Relaxed structures from a DFT study of antisite disorder in NiAl (Pm-3m); long-range order parameter 0.91, where 1 is ordered and 0 random

They can include metastable forms, forms that only their symmetry keeps from distorting, and reference structures, such as a clean host or a free molecule. Many lattices were held, and may come from another functional. Learned potentials proposed many of the starting structures, and made any amorphous part.

A periodic cell (106 Al and 106 Ni atoms), relaxed in PBEsol with the lattice free:
212
Lattice="0.0036 -11.5289 5.7231 2.8657 -5.7589 -11.4332 14.3038 2.8745 2.8549" pbc="T T T"
Al 4.361 -7.125 -9.928
Ni 2.666 -8.661 -8.74
Ni 5.756 -8.676 -8.589
Ni 2.939 -5.743 -8.468
Ni 8.592 -5.738 -8.522
Ni 11.501 -5.685 -8.534
Ni 5.72 -5.721 -8.414
Al 4.277 -10.102 -7.156
Al 7.18 -10.097 -7.16
Al 4.204 -7.34 -7.215
Al 7.261 -7.302 -7.208
Ni 12.934 -7.251 -7.177
Al 10.137 -7.219 -7.249
Al 4.244 -4.189 -7.166
Al 7.241 -4.224 -7.176
Al 12.791 -4.2 -7.207
Al 4.301 -12.986 -7.134
Al 10.025 -4.306 -7.124
Al 15.723 -3.937 -7.121
Al 14.254 -5.773 -5.844
Ni 2.893 -14.385 -5.718
Ni 5.729 -14.44 -5.68
Ni 2.877 -11.556 -5.691
Ni 5.74 -11.531 -5.733
Ni 8.587 -11.527 -5.738
Ni 11.462 -11.543 -5.743
Ni 2.824 -8.689 -5.71
Ni 8.648 -8.658 -5.747
Ni 11.433 -8.673 -5.729
Ni 5.717 -8.606 -5.745
Ni 17.122 -8.648 -5.712
Al 5.712 -5.788 -5.723
Ni 8.551 -5.799 -5.741
Ni 2.967 -5.734 -5.692
Ni 11.525 -5.745 -5.731
Ni 5.751 -2.875 -5.714
Ni 2.84 -2.848 -5.687
Ni 8.627 -2.837 -5.683
Ni 11.416 -2.832 -5.681
Ni 14.302 -8.714 -5.621
Ni 14.203 -2.909 -5.619
Al 7.163 -15.855 -4.264
Al 4.217 -15.833 -4.257
Al 4.314 -12.965 -4.28
Al 7.177 -12.975 -4.302
Al 10.016 -12.956 -4.312
Al 12.856 -12.947 -4.302
Al 4.295 -10.112 -4.296
Al 7.176 -10.096 -4.314
Al 10.033 -10.108 -4.304
Al 12.855 -10.127 -4.269
Al 15.735 -10.117 -4.273
Al 7.236 -7.305 -4.258
Al 12.821 -7.291 -4.286
Al 10.042 -7.216 -4.329
Al 1.418 -4.302 -4.295
Al 10.027 -4.346 -4.309
Al 12.84 -1.406 -4.25
Al 15.722 -1.43 -4.349
Al 4.211 -7.324 -4.241
Al 15.761 -7.273 -4.24
Al 12.795 -4.259 -4.203
Al 15.759 -4.261 -4.222
Al 4.275 -4.197 -4.213
Al 7.231 -4.24 -4.245
Al 10.014 -1.411 -4.198
Ni 5.74 -5.765 -3.008
Ni 5.74 -14.387 -2.862
Ni 8.638 -14.39 -2.89
Ni 11.41 -14.353 -2.88
Ni 14.247 -14.336 -2.896
Ni 2.84 -11.553 -2.868
Ni 11.436 -11.556 -2.85
Ni 5.782 -11.549 -2.89
Ni 8.599 -11.531 -2.871
Ni 14.283 -11.542 -2.856
Ni 5.738 -8.683 -2.878
Ni 8.628 -8.68 -2.854
Ni 11.414 -8.667 -2.854
Ni 14.298 -8.692 -2.851
Ni 2.884 -5.758 -2.911
Ni 8.625 -5.816 -2.905
Ni 11.438 -5.795 -2.873
Ni 14.301 -5.783 -2.921
Ni 2.854 -14.334 -2.836
Ni 2.824 -8.696 -2.754
Ni 2.835 -2.853 -2.827
Ni 8.624 -2.897 -2.843
Ni 11.391 -2.873 -2.81
Ni 14.275 -2.84 -2.83
Ni 5.799 -2.813 -2.705
Al 1.33 -10.183 -1.487
Al 4.369 -10.179 -1.497
Al 7.153 -7.234 -1.461
Al 12.882 -7.223 -1.463
Al 1.353 -7.138 -1.521
Al 4.378 -7.141 -1.511
Al 1.468 -4.358 -1.464
Al 7.206 -4.427 -1.496
Al 1.462 -1.387 -1.469
Al 4.229 -1.379 -1.458
Al 7.19 -12.955 -1.423
Al 10.021 -12.953 -1.41
Al 12.926 -12.95 -1.397
Ni 15.753 -12.966 -1.391
Al 4.299 -12.949 -1.415
Al 15.721 -10.168 -1.435
Al 7.178 -10.098 -1.429
Al 10.021 -10.111 -1.428
Al 12.848 -10.116 -1.435
Al 10.024 -7.223 -1.39
Al 15.719 -7.235 -1.429
Al 4.292 -4.339 -1.435
Al 10.003 -4.319 -1.442
Al 12.864 -4.334 -1.436
Al 15.714 -4.336 -1.441
Ni 9.988 -1.399 -1.402
Al 12.758 -1.414 -1.423
Al 7.437 -1.316 -1.431
Ni 8.565 -5.812 -0.064
Ni 11.471 -5.784 -0.067
Ni 14.265 -2.838 -0.063
Ni 0.081 -0.024 -0.055
Ni 2.864 -11.464 0.019
Ni 5.753 -11.546 0.009
Ni 8.609 -11.513 0.031
Ni 11.428 -11.532 0.029
Ni 14.288 -11.511 0.031
Al 2.867 -8.656 -0.029
Ni 5.673 -8.65 -0.014
Ni 8.573 -8.654 -0.044
Ni 11.469 -8.661 -0.048
Ni 14.263 -8.696 -0.046
Ni 2.875 -5.852 -0.022
Ni 5.751 -5.765 0.013
Ni 14.281 -5.796 -0.011
Ni 8.548 -2.974 0
Ni 2.842 -2.865 0.031
Ni 11.373 -2.927 -0.005
Ni 5.718 -0.063 -0.03
Ni 2.854 0.035 0.012
Ni 11.413 0.007 0.045
Al 5.908 -2.735 0.076
Ni 14.26 -0.013 0.063
Ni 8.656 0.102 0.07
Al 1.409 -12.961 1.443
Al 4.316 -12.957 1.45
Al 7.166 -10.071 1.425
Al 12.865 -10.089 1.437
Al 10.035 -9.965 1.411
Al 7.246 -7.232 1.425
Ni 10.026 -7.221 1.407
Al 12.782 -7.223 1.42
Al 10.005 -4.492 1.39
Al 4.263 -4.385 1.442
Al 12.859 -4.353 1.396
Al 12.762 -1.516 1.375
Al 7.152 1.361 1.439
Al 12.786 1.525 1.373
Al 7.187 -12.952 1.456
Al 4.391 -10.154 1.497
Al 1.352 -10.137 1.481
Al 15.72 -10.084 1.455
Al 1.354 -7.163 1.479
Al 4.374 -7.164 1.487
Al 1.472 -4.389 1.476
Al 7.25 -4.429 1.482
Ni 7.24 -1.385 1.471
Al 9.928 -1.445 1.452
Al 4.265 -1.35 1.506
Al 10.025 1.486 1.455
Ni 11.371 -3.006 2.729
Ni 5.757 -2.942 2.75
Ni 2.86 -11.49 2.827
Ni 8.634 -11.41 2.797
Ni 2.875 -8.651 2.777
Ni 14.35 -5.779 2.826
Ni 8.622 -2.983 2.814
Ni 14.3 -2.863 2.823
Ni 5.794 -11.572 2.918
Ni 11.426 -11.468 2.86
Ni 14.299 -11.538 2.877
Ni 11.46 -8.654 2.905
Ni 14.266 -8.651 2.872
Ni 5.751 -8.64 2.866
Ni 8.586 -8.649 2.886
Ni 2.856 -5.807 2.896
Ni 5.761 -5.779 2.872
Ni 8.613 -5.814 2.919
Ni 11.445 -5.784 2.879
Al 14.193 0.019 2.938
Ni 11.555 0.102 2.947
Al 10.02 -7.221 4.242
Al 12.714 -1.699 4.227
Al 1.454 -10.058 4.284
Al 4.313 -10.086 4.299
Al 7.174 -10.074 4.307
Al 10.024 -10.118 4.313
Al 12.864 -10.09 4.307
Al 4.296 -7.238 4.3
Al 7.153 -7.223 4.303
Al 12.875 -7.2 4.297
Al 12.855 -4.38 4.265
Al 7.175 -4.342 4.275
Al 10.026 -4.276 4.299
Ni 5.73 -8.672 5.734
Ni 8.585 -8.646 5.723
Ni 11.428 -8.581 5.707
Ni 11.438 -5.781 5.72
Ni 14.287 -5.777 5.739
Ni 14.275 -8.646 5.752
Al 12.884 -7.194 7.235

A periodic cell (106 Al and 106 Ni atoms), relaxed in PBEsol with the lattice free:
212
Lattice="-2.8718 5.7422 -11.4792 2.8661 -11.4673 -5.7296 -14.3673 -2.8757 -0.0004" pbc="T T T"
Al -12.912 -7.166 -15.769
Al -10.062 -7.177 -15.753
Al -7.212 -7.248 -15.802
Al -4.307 -7.186 -15.758
Al -4.404 -4.383 -15.829
Al -1.361 -4.359 -15.83
Al -7.209 -4.311 -15.757
Ni -8.614 -8.623 -14.355
Ni -5.831 -5.758 -14.35
Ni -14.357 -2.894 -14.369
Ni -11.506 -2.943 -14.353
Ni -11.487 -8.636 -14.327
Ni -8.583 -5.767 -14.319
Ni -14.417 -5.749 -14.312
Ni -11.501 -5.737 -14.303
Ni 0.06 -5.733 -14.348
Ni -2.887 -5.644 -14.348
Ni -8.633 -2.889 -14.305
Ni -5.683 -2.884 -14.32
Al -2.902 -2.883 -14.328
Al -4.389 -7.136 -12.984
Al -1.396 -7.091 -12.974
Al -12.905 -10.158 -12.914
Al -9.979 -10.027 -12.91
Al -7.181 -7.32 -12.895
Al -12.906 -7.182 -12.908
Al -10.044 -7.202 -12.916
Al -10.043 -4.331 -12.896
Al -12.923 -4.224 -12.87
Ni -12.921 -1.473 -12.893
Al -10.162 -1.457 -12.928
Al -15.7 -1.439 -12.917
Al -7.2 -1.426 -12.924
Al -1.364 -1.374 -12.851
Al -4.295 1.444 -12.919
Al -7.165 1.467 -12.937
Al -4.423 -4.395 -12.838
Al -1.378 -4.376 -12.842
Al -7.209 -4.304 -12.821
Al -4.39 -1.352 -12.835
Ni -2.93 -2.919 -11.571
Ni -8.566 0.039 -11.571
Ni -11.481 0.113 -11.612
Al -2.86 -8.662 -11.527
Ni -11.511 -8.634 -11.491
Ni -14.348 -5.786 -11.495
Ni -11.46 -5.762 -11.476
Ni -8.576 -5.848 -11.521
Ni -5.814 -5.811 -11.47
Ni -2.918 -5.784 -11.453
Ni 0.047 -5.754 -11.459
Ni -8.656 -2.803 -11.509
Ni -5.765 -2.84 -11.471
Ni -2.848 0.035 -11.49
Ni -14.406 0.095 -11.526
Ni -14.361 2.866 -11.489
Ni -11.538 2.886 -11.529
Ni -8.592 2.888 -11.502
Ni -5.738 2.879 -11.487
Ni -2.887 2.911 -11.534
Ni -8.65 -8.614 -11.421
Ni -5.651 -8.596 -11.399
Ni -0.123 -8.549 -11.431
Ni -5.791 0.046 -11.449
Ni -14.392 -2.881 -11.324
Ni -11.425 -2.947 -11.333
Al -12.899 -1.299 -10.319
Al -10.029 -1.211 -10.203
Al -7.179 -10.016 -10.086
Al -12.927 -4.417 -10.075
Al -9.845 -4.39 -10.087
Al -1.484 -1.54 -10.131
Al -4.308 -1.396 -10.057
Ni -10.087 1.438 -10.086
Al -7.239 1.447 -10.062
Al -4.319 1.449 -10.053
Al -15.781 1.451 -10.061
Al -12.856 1.452 -10.063
Al -1.525 1.572 -10.107
Al -12.947 -10.032 -10.003
Al -10.091 -10.028 -9.994
Al -12.919 -7.194 -10.019
Al -10.067 -7.206 -10.034
Al -7.191 -7.134 -10
Al -4.367 -7.124 -9.959
Al -1.402 -7.104 -9.965
Ni -7.224 -4.283 -10.009
Al -4.434 -4.313 -10.041
Al -1.451 -4.316 -10.048
Al -7.205 -1.488 -10.034
Al -4.318 4.3 -10.044
Al -4.332 -10.088 -9.922
Ni -2.869 -2.857 -8.656
Ni -2.748 -0.055 -8.705
Ni -14.292 -0.041 -8.698
Ni -8.651 0.01 -8.704
Ni -8.654 2.85 -8.675
Ni -2.889 2.936 -8.652
Ni -11.541 -11.486 -8.596
Ni -8.619 -11.453 -8.605
Ni -5.786 -11.476 -8.578
Ni -11.503 -8.604 -8.558
Ni -8.635 -8.647 -8.614
Ni -5.771 -8.629 -8.587
Ni -2.836 -8.63 -8.624
Ni 0.002 -8.611 -8.589
Ni -8.638 -5.826 -8.557
Ni -11.448 -5.731 -8.604
Ni -2.893 -5.705 -8.605
Ni 0.005 -5.702 -8.557
Ni -0.024 -2.853 -8.589
Al -14.47 -2.75 -8.57
Al -11.421 -2.768 -8.633
Ni -5.699 -2.788 -8.624
Ni -8.845 -2.709 -8.62
Ni -11.516 -0.066 -8.637
Ni -5.766 0.037 -8.609
Ni -5.78 -5.751 -8.462
Ni -5.74 2.811 -8.51
Al -7.294 -4.161 -7.412
Al -4.078 1.356 -7.269
Al -10.061 -12.899 -7.174
Al -10.067 -10.058 -7.157
Al 1.426 -10.033 -7.166
Al -7.256 -7.287 -7.187
Al -12.917 -7.175 -7.153
Al -4.264 -7.242 -7.206
Al -1.44 -7.164 -7.153
Al -1.452 -4.297 -7.155
Al -4.258 -4.204 -7.246
Al -7.191 -1.391 -7.19
Al -4.325 -1.413 -7.179
Ni -10.047 1.428 -7.163
Al -7.385 1.377 -7.246
Al -7.196 -10.061 -7.144
Al -4.319 -10.053 -7.142
Al -1.433 -10.045 -7.145
Al -10.042 -7.188 -7.136
Al 1.429 -7.171 -7.146
Al -12.903 -4.409 -7.105
Al -10.001 -4.373 -7.105
Al -1.511 -1.478 -7.105
Al -9.997 -1.184 -7.078
Ni -1.441 1.495 -7.145
Al -12.982 -1.286 -7.042
Al -5.811 -5.67 -5.784
Ni -2.982 -5.698 -5.754
Ni -5.794 -2.951 -5.771
Ni -14.338 -2.923 -5.793
Ni -11.479 -2.828 -5.826
Ni -8.628 -2.822 -5.771
Ni -5.735 0.134 -5.795
Ni -11.493 -11.492 -5.743
Ni -8.628 -11.489 -5.723
Ni -5.756 -11.496 -5.719
Ni -2.918 -11.516 -5.737
Ni -0.001 -11.483 -5.721
Ni -11.452 -8.582 -5.722
Ni -8.643 -8.646 -5.693
Ni -5.743 -8.596 -5.717
Ni -2.881 -8.612 -5.724
Ni -0.021 -8.609 -5.65
Ni -11.46 -5.785 -5.684
Ni -8.508 -5.736 -5.706
Ni -0.004 -5.716 -5.738
Ni -2.897 -2.865 -5.702
Ni -0.011 -2.891 -5.715
Ni -2.884 -0.052 -5.7
Ni -11.523 0.045 -5.651
Ni -14.352 0.081 -5.66
Ni -8.556 0.021 -5.627
Al -1.51 -7.09 -4.362
Al 1.498 -7.118 -4.352
Al -1.43 1.44 -4.417
Al -10.063 -10.085 -4.286
Al -7.18 -10.077 -4.276
Al -12.933 -7.184 -4.288
Al -12.918 -4.295 -4.312
Al -10.061 -4.281 -4.322
Al -1.436 -4.304 -4.29
Al -12.933 -1.437 -4.291
Al -10.065 -1.429 -4.296
Al -7.162 -1.421 -4.313
Al -4.335 -1.425 -4.32
Al -1.412 -1.437 -4.294
Al -7.231 -7.251 -4.23
Al -10.031 -7.175 -4.209
Al -4.293 -7.227 -4.239
Al -7.265 -4.206 -4.222
Al -4.276 -4.233 -4.233
Al -4.238 1.36 -4.228
Ni -11.499 -5.727 -2.891
Ni -8.608 -5.699 -2.866
Ni -5.767 -5.723 -2.905
Ni -2.883 -5.726 -2.869
Ni -11.499 -2.857 -2.883
Ni 0.02 -2.881 -2.862
Ni -14.377 -2.846 -2.894
Ni -5.749 -2.823 -2.861
Ni -2.841 -2.839 -2.859
Ni -2.827 -0.02 -2.854
Ni 0.011 -5.798 -2.845
Ni -8.662 -2.829 -2.844
Ni -5.728 -0.02 -2.832
Al -12.939 -4.281 -1.478
Al -10.087 -4.327 -1.481
Al -7.159 -4.256 -1.405
Al -10.084 -1.431 -1.425
Al -7.202 -1.434 -1.442
Al -4.295 -1.433 -1.427
Al -1.423 -1.422 -1.439
Ni -14.337 -2.888 -0.029

A periodic cell (106 Al and 106 Ni atoms), relaxed in PBEsol with the lattice free:
212
Lattice="-0.0004 -5.7348 11.5165 -8.5935 8.6091 5.7619 -11.4463 -8.5998 -2.8775" pbc="T T T"
Al -12.864 -7.195 -1.423
Al -10.026 -7.212 -1.439
Ni -11.466 -8.661 -0.005
Ni -14.346 -5.781 -0.024
Ni -8.579 -5.807 -0.021
Ni -11.428 -5.745 -0.034
Ni -5.742 -2.884 -0.007
Ni -8.594 -2.824 0.012
Al -12.926 -4.366 1.346
Al -7.161 -4.316 1.326
Al -12.891 -7.191 1.393
Al -10.033 -7.207 1.393
Al -9.945 -4.379 1.37
Al -15.742 -4.292 1.437
Al -4.283 -4.251 1.411
Al -12.953 -1.356 1.376
Al -7.098 -1.413 1.417
Ni -4.283 -1.435 1.373
Al -1.5 -1.436 1.406
Al -9.943 -1.33 1.381
Al -4.285 1.386 1.407
Ni -11.478 -8.584 2.802
Ni -8.575 -8.61 2.788
Ni -8.608 -5.822 2.819
Ni -14.278 -5.707 2.819
Ni -11.464 -5.741 2.831
Ni -5.722 -2.845 2.766
Ni -2.862 -2.817 2.827
Ni -5.676 0.01 2.797
Ni -5.675 -5.738 2.878
Ni -17.184 -2.875 2.881
Ni -14.21 -2.875 2.862
Al -11.428 -2.868 2.875
Ni -8.682 -2.817 2.908
Ni -17.141 -0.039 2.923
Ni -14.334 0.013 2.889
Ni -11.488 -0.013 2.853
Ni -8.515 0.019 2.891
Ni -2.924 -0.044 2.877
Ni -8.585 2.876 2.873
Ni -5.702 2.861 2.877
Al -7.165 -4.309 4.052
Al -12.897 -9.929 4.228
Al -7.209 -7.244 4.246
Ni -9.994 -9.998 4.286
Al -10.025 -7.311 4.322
Al -12.869 -7.17 4.313
Al -10.018 -4.531 4.309
Al -15.74 -4.275 4.313
Al -4.261 -4.093 4.255
Al -15.732 -1.456 4.317
Al -18.616 -1.45 4.327
Al -6.932 -1.352 4.289
Al -1.518 -1.445 4.311
Al -10.003 -1.251 4.312
Al -12.881 1.436 4.316
Al -4.321 1.375 4.31
Al -15.74 1.481 4.316
Al -10.013 1.464 4.314
Al -7.132 1.453 4.313
Al -12.958 4.288 4.324
Al -10.024 4.302 4.31
Al -7.153 4.308 4.308
Al -12.924 -4.37 4.385
Ni -4.353 -1.464 4.378
Al -12.932 -1.379 4.389
Al -11.335 -11.365 5.653
Ni -14.378 -8.651 5.679
Al -5.734 -5.678 5.73
Ni -11.327 -2.887 5.657
Al -8.561 -2.905 5.696
Ni -17.169 -0.03 5.749
Ni -2.872 0.067 5.733
Ni -8.614 2.904 5.733
Ni -11.432 5.693 5.722
Ni -11.473 -8.627 5.823
Ni -8.552 -8.587 5.823
Ni -11.476 -5.799 5.8
Ni -14.298 -5.712 5.801
Ni -8.463 -5.691 5.781
Ni -5.916 -3.041 5.796
Ni -17.181 -2.862 5.775
Ni -14.318 -2.88 5.769
Ni -2.781 -2.931 5.772
Ni -0.046 -2.905 5.813
Ni -14.329 0.011 5.771
Ni -11.45 0.034 5.774
Ni -8.535 -0.022 5.768
Ni -14.294 2.84 5.777
Ni -11.465 2.876 5.752
Ni -5.716 2.89 5.755
Ni -8.597 5.734 5.759
Ni -8.605 8.571 5.776
Ni -5.725 0.112 5.91
Al -4.272 -1.509 6.966
Ni -15.68 -7.175 7.24
Al -12.989 -7.195 7.209
Al -10.017 -7.152 7.218
Al -15.746 -4.358 7.196
Al -1.499 -4.388 7.164
Al -12.869 -4.274 7.207
Al -15.739 -1.452 7.182
Al -12.875 -1.448 7.187
Al -10.061 -1.379 7.247
Al -15.73 1.417 7.186
Al -12.886 1.436 7.194
Al -10.033 1.459 7.203
Al -7.23 1.519 7.173
Al -4.188 1.568 7.156
Al -10.029 4.308 7.207
Al -7.164 4.308 7.21
Al -12.911 -9.979 7.274
Al -9.948 -9.947 7.272
Al -7.192 -7.209 7.29
Al -4.259 -7.224 7.283
Al -10.075 -4.361 7.267
Al -4.255 -4.236 7.303
Al -18.641 -1.458 7.266
Al -7.15 -1.389 7.254
Al -7.15 -4.296 7.432
Ni -11.417 -11.454 8.624
Ni -8.606 -11.499 8.649
Ni -17.147 -5.738 8.617
Ni -17.155 -2.876 8.588
Ni -14.324 -2.848 8.645
Ni -8.639 -2.833 8.649
Ni -2.789 -2.793 8.612
Ni -14.327 -0.04 8.632
Ni -11.461 -0.003 8.624
Ni -5.735 2.822 8.63
Ni -11.488 2.896 8.649
Ni -8.614 5.761 8.639
Ni -11.452 -8.58 8.666
Ni -8.609 -8.555 8.708
Ni -5.703 -8.587 8.683
Ni -11.492 -5.751 8.659
Ni -5.685 -5.771 8.691
Ni -14.284 -5.686 8.685
Ni -8.597 -5.732 8.701
Ni -2.877 -5.74 8.684
Ni -11.458 -2.851 8.651
Ni -5.664 -2.709 8.677
Ni -8.589 0.035 8.67
Al -5.555 0.092 8.714
Ni -8.617 2.871 8.661
Ni -14.275 -8.602 8.756
Al -15.757 -7.166 10.01
Al -18.511 -4.332 9.993
Al -12.864 1.363 10.013
Al -12.849 -10.036 10.103
Al -9.949 -10.037 10.096
Ni -7.165 -10.05 10.084
Al -12.873 -7.155 10.112
Al -7.149 -7.211 10.106
Al -10.045 -7.145 10.107
Al -15.757 -4.268 10.083
Al -12.895 -4.27 10.095
Al -10.04 -4.285 10.099
Al -7.143 -4.262 10.11
Al -4.278 -4.257 10.081
Al -1.436 -4.313 10.103
Al -7.231 -1.455 10.142
Al -15.858 -1.438 10.099
Al -12.912 -1.428 10.095
Al -10.05 -1.409 10.108
Al -10.057 1.461 10.098
Al -7.195 1.499 10.146
Al -10.031 4.303 10.063
Al -7.174 4.311 10.062
Al -4.28 -7.174 10.187
Al -4.176 -1.442 10.2
Ni -14.327 -8.584 11.509
Ni -17.166 -5.746 11.502
Ni -14.367 -5.703 11.486
Ni -11.467 -5.696 11.535
Ni -8.549 -5.694 11.495
Ni -5.74 -5.69 11.484
Ni -2.844 -5.707 11.494
Ni -11.474 -2.853 11.533
Ni -14.355 -2.829 11.529
Ni -5.708 -2.841 11.513
Ni -14.357 0.038 11.534
Ni -11.474 0.016 11.535
Ni -8.613 0.034 11.531
Ni -5.757 -0.019 11.484
Ni -11.62 2.878 11.49
Ni -8.606 2.885 11.54
Ni -11.426 -8.6 11.602
Ni -17.243 -2.867 11.586
Ni -8.626 -2.872 11.551
Ni -2.816 -2.894 11.57
Al -15.748 -7.174 12.96
Al -18.565 -4.373 13.03
Al -15.764 -4.299 12.958
Al -12.914 -4.274 12.956
Al -10.022 -4.286 12.977
Al -7.141 -4.272 12.958
Al -12.9 -1.42 12.965
Al -10.035 -1.417 12.967
Al -7.153 -1.422 12.961
Al -4.298 -1.439 12.979
Al -10.044 1.444 12.969
Al -7.16 1.434 12.964
Al -15.749 -1.424 13.065
Ni -14.318 -2.878 14.395
Ni -11.472 -2.859 14.397
Ni -11.457 -0.016 14.446
Ni -8.59 0.007 14.384
Ni -5.719 0.017 14.395
Ni -8.575 2.935 14.371
Al -10.005 1.438 15.823
Al -7.162 1.432 15.834
